Relaxed structures from a DFT study of these cases:
- an O vacancy with added 2 H near the interface of amorphous HfO2 on amorphous InGaZn4O7
- an O vacancy near the interface of amorphous HfO2 on amorphous InGaZn4O7

They can include metastable forms and reference structures, such as a clean host or a free molecule. Learned potentials proposed many of the starting structures, and made any amorphous part.

A periodic cell (Ga11H2Hf40In11O156Zn44), relaxed in r2SCAN:
264
Lattice="11 0 0 0 11 0 0 0 26.5684" pbc="T T T"
O 4.37 8.631 0.149
O 10.941 7.127 0.554
O 2.941 6.492 0.658
In 1.476 2.518 0.838
O 6.762 8.981 0.915
O 9.711 9.508 0.868
Zn 0.162 10.788 1.05
Zn 7.331 7.121 1.119
O 6.169 5.558 1.323
Zn 5.902 1.799 1.416
O 1.297 4.481 1.471
Zn 2.849 8.376 1.463
O 5.156 10.989 1.529
O 1.841 9.962 1.556
In 7.983 10.521 1.583
O 10.864 1.582 2.018
Zn 4.418 6.029 1.965
Zn 3.319 0.064 2.168
Zn 10.165 7.94 2.18
O 7.802 1.447 2.32
O 2.631 1.87 2.47
Zn 5.533 9.154 2.511
O 5.413 3.238 2.588
O 8.906 4.13 2.674
Zn 6.931 4.372 2.695
Ga 9.305 2.365 2.771
O 8.425 7.262 2.785
O 4.242 7.806 2.881
Zn 1.476 5.175 3.219
O 3.458 5.423 3.612
O 0.12 6.507 3.648
O 7.053 9.959 3.579
Zn 0.992 1.843 3.71
In 3.745 3.217 3.737
O 10.266 9.173 3.908
O 4.004 10.579 4.013
In 9.051 5.714 4.12
Zn 5.801 0.242 4.381
O 1.727 3.527 4.44
O 9.969 1.877 4.51
Zn 8.212 8.691 4.456
O 7.1 4.88 4.625
Ga 3.638 7.049 4.603
O 2.201 8.347 4.584
Zn 10.152 10.94 4.714
Ga 0.412 7.954 4.763
O 5.037 2.059 5.034
O 1.284 0.298 5.084
Ga 2.751 10.029 5.166
Zn 6.379 3.358 5.47
O 8.279 7.198 5.674
O 5.061 7.379 5.723
Zn 1.055 4.688 5.917
O 10.056 4.959 5.861
Zn 9.573 3.065 6.1
Zn 6.537 6.137 6.1
O 8.906 10.389 6.099
O 2.39 6.086 6.274
O 6.024 10.84 6.386
Ga 1.196 1.347 6.636
O 0.097 7.927 6.568
O 7.781 2.418 6.731
Zn 4.688 1.298 6.768
Zn 5.375 8.979 6.765
Ga 7.704 0.501 6.931
O 0.47 2.991 6.918
O 5.362 4.494 6.875
O 3.321 9.495 6.878
In 9.474 6.569 7.326
O 2.865 1.129 7.398
Zn 10.212 9.558 7.36
Zn 3.724 5.29 7.476
Zn 2.009 7.651 7.541
O 0.114 0.291 7.696
O 7.632 5.526 7.977
In 6.594 3.649 8.417
O 6.356 8.342 8.38
O 5.249 2.008 8.505
Ga 2.683 10.45 8.458
O 7.726 0.266 8.745
Zn 0.654 3.877 8.711
O 10.681 5.551 8.733
O 9.419 8.378 8.743
O 1.481 9.075 8.814
O 2.619 4.136 8.87
O 3.519 6.893 8.851
Zn 3.325 2.348 9.21
Ga 0.253 0.91 9.435
Zn 4.655 8.342 9.5
Zn 5.759 0.531 9.619
In 6.743 6.446 9.623
O 4.214 10.237 9.588
O 2.056 0.758 9.825
O 10.686 2.583 9.796
In 7.733 9.335 9.797
O 5.358 4.869 10.024
In 10.981 8.917 10.296
Zn 8.273 1.344 10.398
O 7.381 3.118 10.418
In 3.309 5.492 10.435
O 10.132 10.846 10.374
Ga 10.286 5.901 10.47
O 8.437 6.102 10.894
O 6.068 7.953 10.91
O 4.075 2.077 11.037
O 0.569 7.082 11.051
O 6.911 10.96 11.088
Zn 5.576 3.32 11.354
O 8.953 8.848 11.492
In 3.357 10.958 11.516
Zn 8.419 4.26 11.667
O 10.413 4.535 11.725
Zn 10.788 2.615 11.751
O 1.603 9.758 11.881
O 2.309 4.543 12.039
O 3.731 6.843 12.111
O 9.087 1.573 12.23
Zn 2.088 7.925 12.172
Zn 9.45 10.604 12.238
Zn 2.728 2.609 12.424
Zn 8.277 7.39 12.533
Ga 5.178 7.895 12.647
O 4.725 9.695 12.582
Zn 6.392 10.727 12.941
O 0.991 1.818 12.973
Zn 0.663 5.36 13.025
O 5.153 3.967 13.161
O 3.716 0.901 13.442
O 6.581 6.949 13.476
O 8.198 4.057 13.621
Zn 3.497 5.067 13.578
Zn 1.082 10.816 13.627
O 6.511 1.581 13.745
Ga 8.245 2.199 13.776
O 1.409 7.045 13.751
O 9.543 6.691 13.868
O 10.218 9.926 13.868
Zn 6.469 5.01 14.033
Zn 10.809 8.102 14.304
O 7.182 9.546 14.301
O 2.938 3.17 14.407
O 10.976 4.268 14.595
Zn 4.092 10.222 14.574
Hf 4.778 2.223 14.672
O 4.584 8.156 14.709
O 2.223 9.585 14.764
O 9.277 1.442 15.079
Hf 1.088 2.618 15.061
Hf 9.357 5.291 15.261
O 1.134 0.703 15.442
O 3.184 5.726 15.386
Hf 2.603 7.667 15.393
Hf 8.771 10.253 15.388
Hf 6.55 7.774 15.567
O 7.316 5.715 15.686
O 4.796 0.66 15.995
O 5.173 3.751 16.045
H 8.522 3.708 16.143
O 0.672 7.832 16.141
O 8.491 8.276 16.136
O 7.649 0.431 16.619
H 10.863 2.374 16.588
O 10.313 9.936 16.621
O 1.962 3.322 16.816
Hf 1.364 10.231 16.836
O 5.392 6.576 17.008
O 5.917 9.09 17.015
Hf 8.953 2.056 17.129
Hf 3.435 4.672 17.09
O 9.773 5.957 17.092
O 2.953 8.79 17.12
Hf 6.587 4.747 17.472
Hf 10.17 7.958 17.5
Hf 5.881 0.068 17.642
O 1.885 0.699 18.03
O 7.392 2.94 18.152
Hf 4.473 7.956 18.18
O 10.109 0.977 18.347
O 10.182 3.546 18.316
O 2.971 6.262 18.29
Hf 0.884 2.355 18.431
O 4.905 4.327 18.525
O 0.49 9.26 18.616
O 7.645 5.893 18.783
O 8.802 8.66 18.939
O 4.696 9.928 18.933
O 7.402 0.268 19.082
O 5.115 1.565 19.189
O 2.28 3.836 19.241
O 0.172 6.716 19.223
Hf 9.533 5.168 19.251
Hf 9.263 10.62 19.61
O 5.604 7.459 19.834
Hf 4.15 3.275 20.106
Hf 1.789 5.692 20.08
Hf 7.173 2.035 20.291
Hf 7.636 7.719 20.304
Hf 1.102 8.878 20.428
Hf 4.363 0.023 20.539
O 0.594 2.036 20.489
O 8.543 3.704 20.476
O 2.708 7.587 20.617
O 2.388 10.402 20.57
O 10.89 4.709 20.816
O 8.925 1.176 20.853
O 8.926 6.446 21.001
O 10.829 10.387 21.038
O 5.865 3.442 21.116
O 3.334 1.719 21.172
O 3.544 5.031 21.201
O 8.304 9.549 21.302
O 6.134 0.579 21.453
Hf 9.984 2.783 21.556
Hf 4.667 7.388 21.676
Hf 1.556 0.815 21.826
O 4.689 9.477 21.857
O 10.936 7.992 22.05
O 6.673 8.014 22.173
O 1.387 5.949 22.326
Hf 10.177 5.915 22.514
O 5.729 5.902 22.642
O 7.803 2.529 22.723
Hf 6.552 10.074 22.726
O 10.812 1.178 22.949
O 1.693 3.233 22.917
Hf 9.873 9.875 22.855
Hf 6.524 4.078 22.988
O 1.582 9.732 22.969
Hf 2.907 4.67 23.143
O 10.265 3.942 23.235
O 3.553 7.331 23.365
O 8.244 5.488 23.479
Hf 1.516 7.719 23.458
O 4.595 3.497 23.631
O 8.262 10.882 23.58
O 2.376 0.999 23.761
O 8.833 8.257 23.775
Hf 7.082 7.097 24.098
O 5.699 0.604 24.244
Hf 0.49 2.494 24.492
O 10.946 6.734 24.488
O 6.026 8.909 24.513
Hf 7.74 1.52 24.66
O 10.758 9.692 24.74
Hf 4.044 1.896 24.855
Zn 9.099 4.156 24.934
O 2.44 5.698 24.852
O 7.149 3.586 25.005
Hf 1.82 10.452 24.969
O 9.522 2.101 25.142
O 5.576 6.132 25.26
O 2.13 8.442 25.275
Hf 3.891 7.186 25.473
O 2.36 2.94 25.555
Hf 9.833 8.112 25.651
O 3.63 0.041 25.777
O 10.951 4.13 25.753
O 8.167 7.027 25.917
O 0.81 0.888 26.045
Hf 5.532 10.2 26.077
O 7.247 0.415 26.337
Zn 5.878 4.416 26.281
O 5.058 2.624 26.395
Hf 1.08 5.654 26.409

A periodic cell (Ga11H2Hf40In11O156Zn44), relaxed in r2SCAN:
264
Lattice="11 0 0 0 11 0 0 0 26.5684" pbc="T T T"
O 4.386 8.592 0.11
O 10.942 7.111 0.549
O 2.956 6.45 0.63
In 1.473 2.518 0.843
O 6.763 8.947 0.914
O 9.713 9.489 0.87
Zn 0.148 10.783 1.044
Zn 7.346 7.094 1.1
O 6.174 5.544 1.324
Zn 5.905 1.768 1.427
Zn 2.858 8.351 1.42
O 1.862 9.955 1.438
O 1.284 4.481 1.468
O 5.162 10.956 1.524
In 7.976 10.491 1.584
O 10.857 1.569 2.018
Zn 4.417 6.008 1.963
Zn 3.318 0.042 2.147
Zn 10.16 7.917 2.178
O 7.803 1.425 2.302
O 2.622 1.846 2.468
Zn 5.525 9.124 2.502
O 5.388 3.22 2.569
O 8.886 4.113 2.683
Zn 6.908 4.349 2.706
Ga 9.294 2.35 2.773
O 8.419 7.243 2.783
O 4.213 7.792 2.867
Zn 1.465 5.165 3.219
O 3.449 5.402 3.6
O 7.029 9.94 3.584
Zn 0.981 1.821 3.713
In 3.733 3.195 3.74
O 0.103 6.497 3.661
O 10.241 9.163 3.923
O 3.964 10.581 4.015
In 9.033 5.697 4.127
Zn 5.766 0.196 4.416
O 1.71 3.508 4.435
Zn 8.188 8.669 4.447
O 9.947 1.869 4.514
O 7.077 4.87 4.631
Ga 3.596 7.029 4.606
O 2.174 8.351 4.572
Zn 10.117 10.933 4.725
Ga 0.391 7.945 4.78
O 5.027 2.049 5.045
O 1.254 0.291 5.096
Ga 2.722 10.024 5.18
Zn 6.364 3.351 5.496
O 8.259 7.188 5.679
O 5.026 7.377 5.718
Zn 1.034 4.673 5.906
O 10.032 4.948 5.874
Zn 9.549 3.049 6.11
Zn 6.505 6.139 6.096
O 8.867 10.4 6.113
O 2.362 6.082 6.216
O 5.973 10.818 6.418
O 0.083 7.937 6.592
Ga 1.178 1.339 6.651
Zn 4.673 1.311 6.792
O 7.756 2.411 6.756
Zn 5.29 8.942 6.846
O 0.451 2.985 6.93
O 5.348 4.492 6.89
O 3.248 9.479 6.906
Ga 7.654 0.49 6.959
In 9.449 6.566 7.335
O 2.85 1.12 7.406
Zn 3.71 5.325 7.438
Zn 10.163 9.565 7.361
Zn 1.991 7.674 7.551
O 0.091 0.288 7.715
O 7.612 5.537 8.002
In 6.581 3.667 8.449
O 5.224 2.03 8.537
O 6.24 8.33 8.453
Ga 2.655 10.454 8.501
Zn 0.618 3.897 8.714
O 3.481 6.878 8.748
O 9.349 8.402 8.744
O 7.661 0.266 8.775
O 10.663 5.58 8.752
O 2.577 4.149 8.891
O 1.453 9.084 8.893
Zn 3.292 2.366 9.214
Ga 0.225 0.938 9.444
Zn 5.739 0.532 9.636
In 6.73 6.487 9.643
O 4.186 10.242 9.642
Zn 4.543 8.296 9.697
O 2.027 0.795 9.827
O 10.642 2.61 9.81
In 7.666 9.36 9.847
O 5.345 4.913 10.063
In 10.872 8.951 10.286
In 3.279 5.538 10.403
O 10.067 10.925 10.398
Zn 8.265 1.363 10.478
O 7.378 3.137 10.47
Ga 10.257 5.927 10.489
O 8.42 6.107 10.925
O 6.246 8.042 10.988
O 6.898 0.035 11.147
O 4.022 2.132 11.058
O 0.502 7.138 11.086
Zn 5.551 3.341 11.355
O 3.737 7.336 11.537
O 8.968 8.884 11.505
In 3.348 0.023 11.55
Zn 8.424 4.287 11.731
O 10.448 4.572 11.749
Zn 10.733 2.637 11.758
O 1.572 9.925 11.981
O 2.424 4.695 12.147
Zn 2.043 8.07 12.084
Zn 9.433 10.633 12.276
O 9.088 1.597 12.397
Zn 2.721 2.667 12.464
Zn 8.197 7.445 12.548
Ga 5.146 7.983 12.62
O 4.748 9.798 12.65
O 0.964 1.893 12.994
Zn 0.681 5.474 13.027
Zn 6.437 10.784 13.018
O 5.125 3.891 13.201
O 6.454 6.89 13.426
O 3.711 0.966 13.478
O 8.209 4.124 13.681
O 1.508 7.168 13.69
Zn 1.053 10.873 13.736
Zn 3.482 4.912 13.806
O 6.608 1.578 13.938
O 9.487 6.759 13.912
O 10.227 9.935 13.878
Ga 8.327 2.276 13.977
Zn 6.448 4.989 13.99
O 7.218 9.382 14.191
Zn 10.859 8.086 14.297
O 2.846 3.127 14.487
O 10.962 4.468 14.622
O 4.471 8.117 14.642
Zn 4.024 10.215 14.589
Hf 4.791 2.212 14.736
Hf 0.917 2.705 15
O 2.131 9.668 14.959
O 9.509 2.088 15.376
Hf 9.307 5.39 15.356
Hf 8.801 9.891 15.409
O 3.083 5.728 15.467
Hf 2.517 7.655 15.482
Hf 6.458 7.727 15.504
O 0.958 0.837 15.587
O 7.238 5.745 15.64
O 4.748 0.604 15.984
O 5.003 3.827 16.038
O 0.606 7.44 16.13
O 8.449 8.082 16.17
H 8.166 3.838 16.411
O 7.835 0.203 16.461
O 10.457 9.65 16.5
O 1.652 3.381 16.793
H 6.657 2.099 16.935
O 5.896 9.137 16.877
Hf 1.368 10.368 16.94
O 5.37 6.626 16.994
Hf 3.292 4.606 17.152
O 2.854 8.805 17.233
Hf 8.671 2.05 17.326
O 9.715 5.884 17.291
Hf 6.515 4.788 17.433
Hf 6.016 0.207 17.526
Hf 10.285 7.867 17.623
O 2.091 0.806 18.062
O 10.283 0.911 18.123
Hf 4.539 8.076 18.13
O 10.141 3.379 18.211
O 2.952 6.247 18.276
Hf 0.923 2.329 18.479
O 4.867 4.31 18.496
O 7.62 3.424 18.659
O 0.374 9.51 18.688
O 7.511 6.033 18.776
O 4.889 10.024 18.85
O 7.692 0.697 18.854
O 8.791 8.78 18.856
O 2.348 3.819 19.148
O 5.219 1.606 19.214
Hf 9.151 4.859 19.265
O 0.446 7.074 19.315
Hf 9.482 10.664 19.546
O 5.589 7.559 19.807
Hf 1.843 5.711 20.03
Hf 4.208 3.245 20.094
Hf 7.663 7.755 20.204
Hf 1.129 8.805 20.405
Hf 4.443 0.02 20.485
O 0.79 1.972 20.474
Hf 7.264 2.088 20.495
O 2.486 10.339 20.525
O 10.929 4.701 20.601
O 2.778 7.57 20.661
O 9.127 1.271 20.8
O 9.002 6.463 20.822
O 8.605 3.766 20.915
O 5.885 3.529 21.115
O 10.927 10.386 21.064
O 3.43 1.673 21.213
O 3.519 4.979 21.181
O 8.392 9.601 21.244
O 6.263 0.478 21.343
Hf 10.274 2.777 21.562
Hf 4.692 7.442 21.669
Hf 1.683 0.694 21.86
O 4.737 9.503 21.867
O 6.752 8.016 22.109
O 10.945 8.001 22.063
O 1.357 5.922 22.29
Hf 10.174 5.904 22.398
O 5.723 5.939 22.631
O 7.523 2.368 22.744
Hf 6.626 10.043 22.706
Hf 9.895 9.883 22.837
O 10.892 1.175 22.919
O 1.68 3.2 22.882
Hf 6.536 4.117 22.999
O 1.673 9.713 22.988
Hf 2.9 4.647 23.106
O 10.312 3.968 23.21
O 8.268 5.514 23.388
O 3.556 7.315 23.355
Hf 1.519 7.687 23.46
O 4.6 3.513 23.64
O 8.3 10.889 23.579
O 2.4 0.978 23.799
O 8.832 8.286 23.766
Hf 7.109 7.097 24.071
O 5.705 0.555 24.226
Hf 0.533 2.451 24.506
O 10.934 6.713 24.473
O 6.046 8.878 24.479
Hf 7.715 1.516 24.662
O 10.796 9.675 24.724
Hf 4.082 1.882 24.849
O 2.429 5.679 24.815
Zn 9.16 4.157 24.904
O 7.236 3.632 24.996
Hf 1.857 10.413 25.017
O 9.539 2.085 25.052
O 5.606 6.102 25.238
O 2.128 8.392 25.288
Hf 3.911 7.138 25.444
O 2.403 2.917 25.569
Hf 9.849 8.099 25.629
O 3.662 0.033 25.795
O 10.986 4.089 25.753
O 8.184 7.007 25.893
O 0.818 0.88 26.042
Hf 5.55 10.165 26.056
O 7.261 0.366 26.322
Zn 5.935 4.407 26.278
O 5.165 2.589 26.353
Hf 1.088 5.648 26.395

A periodic cell (Ga11H2Hf40In11O156Zn44, charge +2), relaxed in r2SCAN:
264
Lattice="11 0 0 0 11 0 0 0 26.5684" pbc="T T T"
O 4.358 8.619 0.126
O 10.935 7.133 0.553
O 2.925 6.48 0.655
In 1.549 2.499 0.835
O 6.747 8.975 0.921
O 9.71 9.51 0.886
Zn 0.16 10.796 1.05
Zn 7.335 7.12 1.128
O 6.171 5.557 1.311
Zn 5.888 1.805 1.45
O 1.31 4.459 1.454
Zn 2.849 8.368 1.476
O 1.848 9.963 1.517
O 5.173 10.985 1.545
In 7.975 10.516 1.587
O 10.895 1.584 1.998
Zn 4.419 6.01 1.97
Zn 3.327 0.038 2.18
Zn 10.173 7.943 2.194
O 7.811 1.451 2.291
O 2.658 1.853 2.477
Zn 5.54 9.135 2.541
O 5.412 3.258 2.596
O 8.923 4.124 2.647
Ga 9.324 2.359 2.742
Zn 6.949 4.368 2.679
O 8.43 7.251 2.784
O 4.237 7.792 2.871
Zn 1.473 5.15 3.214
O 3.452 5.411 3.61
O 0.128 6.494 3.647
O 7.065 9.948 3.584
Zn 0.999 1.825 3.711
In 3.752 3.21 3.758
O 10.274 9.151 3.924
O 4.009 10.546 4.023
In 9.073 5.692 4.107
Zn 5.805 0.222 4.388
O 1.731 3.509 4.44
Zn 8.221 8.665 4.448
O 9.977 1.859 4.486
O 7.126 4.858 4.612
Ga 3.632 7.03 4.606
O 2.203 8.328 4.584
Zn 10.156 10.925 4.708
Ga 0.418 7.93 4.779
O 5.05 2.037 5.033
O 1.292 0.282 5.095
Ga 2.75 10.005 5.179
Zn 6.394 3.338 5.449
O 8.296 7.175 5.673
O 5.068 7.366 5.708
O 10.08 4.929 5.85
Zn 1.076 4.657 5.927
Zn 9.588 3.036 6.079
Zn 6.547 6.121 6.062
O 8.924 10.383 6.109
O 2.401 6.063 6.286
O 6.027 10.809 6.39
O 0.112 7.91 6.592
Ga 1.208 1.309 6.657
O 7.798 2.392 6.725
Zn 4.702 1.274 6.767
Zn 5.384 8.954 6.757
Ga 7.705 0.475 6.939
O 0.474 2.949 6.937
O 5.396 4.491 6.864
O 3.294 9.459 6.901
In 9.501 6.525 7.305
O 2.886 1.109 7.417
Zn 10.188 9.525 7.361
Zn 3.754 5.277 7.473
Zn 2.022 7.623 7.57
O 0.175 0.212 7.736
O 7.69 5.482 7.978
In 6.653 3.614 8.379
O 6.373 8.314 8.373
O 5.294 1.995 8.49
Ga 2.682 10.415 8.479
Zn 0.669 3.841 8.723
O 10.722 5.536 8.727
O 7.736 0.228 8.752
O 3.563 6.856 8.848
O 9.43 8.358 8.785
O 2.631 4.121 8.901
O 1.533 9.005 8.929
Zn 3.348 2.325 9.157
Ga 0.261 0.868 9.462
Zn 4.663 8.331 9.479
Zn 5.812 0.514 9.61
In 6.757 6.44 9.568
O 4.246 10.228 9.595
O 2.061 0.726 9.835
O 10.694 2.544 9.829
In 7.747 9.31 9.829
O 5.413 4.851 9.999
In 10.95 8.895 10.323
Zn 8.377 1.31 10.429
O 7.438 3.051 10.417
In 3.372 5.462 10.45
Ga 10.268 5.882 10.439
O 10.097 10.854 10.428
O 8.429 6.096 10.884
O 6.134 7.964 10.897
O 4.099 2.049 10.973
O 0.523 7.049 11.137
O 6.991 10.966 11.112
Zn 5.612 3.277 11.269
In 3.364 10.979 11.493
Zn 8.421 4.245 11.618
O 8.97 8.804 11.568
O 10.409 4.518 11.71
Zn 10.86 2.623 11.775
O 3.723 6.935 12.009
O 1.582 9.84 11.957
O 2.357 4.568 12.109
Zn 2.123 8.013 12.102
Zn 9.403 10.562 12.3
O 9.209 1.56 12.418
Zn 2.866 2.651 12.417
Zn 8.289 7.285 12.569
Ga 5.193 7.917 12.558
O 4.742 9.724 12.583
Zn 0.698 5.543 12.878
Zn 6.422 10.753 12.934
O 1.117 1.851 12.998
O 5.042 3.923 13.03
O 3.846 0.996 13.391
O 6.494 6.904 13.51
O 8.132 4.167 13.593
Zn 3.433 5.017 13.727
O 1.44 7.221 13.733
Zn 1.031 10.868 13.688
O 6.665 1.573 13.759
Ga 8.333 2.312 13.864
O 9.538 6.582 13.922
Zn 6.362 4.975 14
O 10.171 9.95 13.993
Zn 10.732 8.038 14.327
O 7.151 9.525 14.307
O 0.258 4.476 14.504
Zn 4.089 10.33 14.541
Hf 4.928 2.276 14.631
O 3.035 3.167 14.639
O 4.519 8.249 14.708
O 2.219 9.833 14.901
Hf 1.111 2.695 14.991
Hf 9.459 4.987 15.182
O 9.521 2.606 15.308
Hf 2.588 7.789 15.357
O 3.083 5.8 15.502
Hf 6.45 7.895 15.501
Hf 8.755 10.119 15.494
O 0.795 0.855 15.596
O 5.788 3.878 15.637
O 7.48 6.019 15.81
O 4.839 0.793 16.01
O 0.661 8 16.131
O 8.436 8.313 16.222
O 7.74 0.642 16.351
H 8.18 6.42 16.4
H 8.212 4.053 16.551
O 10.229 9.976 16.829
O 1.589 3.395 16.853
O 9.791 6.003 16.92
Hf 1.297 10.292 16.877
O 5.362 6.66 16.983
O 5.912 9.217 16.981
O 2.942 8.827 17.134
Hf 8.759 2.228 17.264
Hf 3.011 4.812 17.276
Hf 6.496 4.791 17.378
Hf 5.878 0.175 17.637
Hf 10.226 7.922 17.568
O 1.898 0.75 18.075
O 10.168 3.582 18.084
O 4.673 4.175 18.188
Hf 4.494 8.058 18.151
O 10.104 1.099 18.302
O 7.184 2.974 18.257
Hf 0.819 2.325 18.538
O 2.869 6.376 18.456
O 7.649 5.915 18.692
O 0.59 9.213 18.669
O 7.492 0.398 18.896
O 4.722 10.015 18.922
O 8.829 8.674 18.953
O 0.075 6.628 19.14
O 5.11 1.578 19.188
O 2.188 3.925 19.213
Hf 9.479 5.154 19.203
Hf 9.286 10.644 19.576
O 5.558 7.491 19.826
Hf 4.125 3.322 20.039
Hf 1.669 5.71 20.224
Hf 7.136 2.063 20.308
Hf 7.616 7.754 20.3
O 8.564 3.674 20.372
Hf 4.348 0.086 20.548
O 0.529 2.094 20.531
Hf 1.127 8.986 20.533
O 2.387 10.507 20.645
O 8.895 1.175 20.828
O 10.818 4.726 20.819
O 2.601 7.59 20.826
O 5.839 3.537 21.03
O 8.859 6.429 20.974
O 10.782 10.44 21.034
O 3.312 1.828 21.104
O 3.454 4.962 21.227
O 8.248 9.588 21.243
O 6.127 0.609 21.431
Hf 9.893 2.796 21.615
Hf 4.646 7.426 21.7
O 4.691 9.51 21.835
Hf 1.55 0.932 21.898
O 10.918 7.954 22.008
O 6.664 8.026 22.174
O 1.33 5.862 22.381
Hf 10.091 5.959 22.542
O 7.788 2.594 22.638
O 5.692 5.921 22.617
Hf 6.564 10.079 22.704
O 1.615 3.084 22.894
Hf 9.896 9.898 22.888
O 10.786 1.171 23.004
Hf 6.464 4.112 22.973
O 1.435 9.717 22.951
Hf 2.821 4.548 23.171
O 10.213 3.972 23.259
O 3.566 7.38 23.398
Hf 1.523 7.682 23.429
O 8.198 5.514 23.473
O 8.261 10.925 23.54
O 4.561 3.474 23.602
O 2.533 0.877 23.704
O 8.84 8.273 23.753
Hf 7.063 7.132 24.119
O 5.691 0.633 24.228
O 10.927 6.763 24.474
O 6.057 8.954 24.5
Hf 0.383 2.518 24.562
Hf 7.685 1.512 24.669
O 2.409 5.686 24.828
O 10.715 9.751 24.787
Hf 4.058 1.866 24.867
O 7.103 3.587 24.961
Zn 9.033 4.195 24.956
Hf 1.817 10.443 24.963
O 9.454 2.125 25.181
O 5.568 6.136 25.246
O 2.099 8.441 25.249
O 2.327 2.952 25.479
Hf 3.866 7.163 25.48
Hf 9.834 8.134 25.664
O 3.621 0.05 25.823
O 10.888 4.168 25.76
O 8.162 7.05 25.91
O 0.815 0.913 26.018
Hf 5.521 10.187 26.102
O 7.253 0.392 26.312
Zn 5.865 4.416 26.287
O 5.051 2.625 26.409
Hf 1.065 5.656 26.42
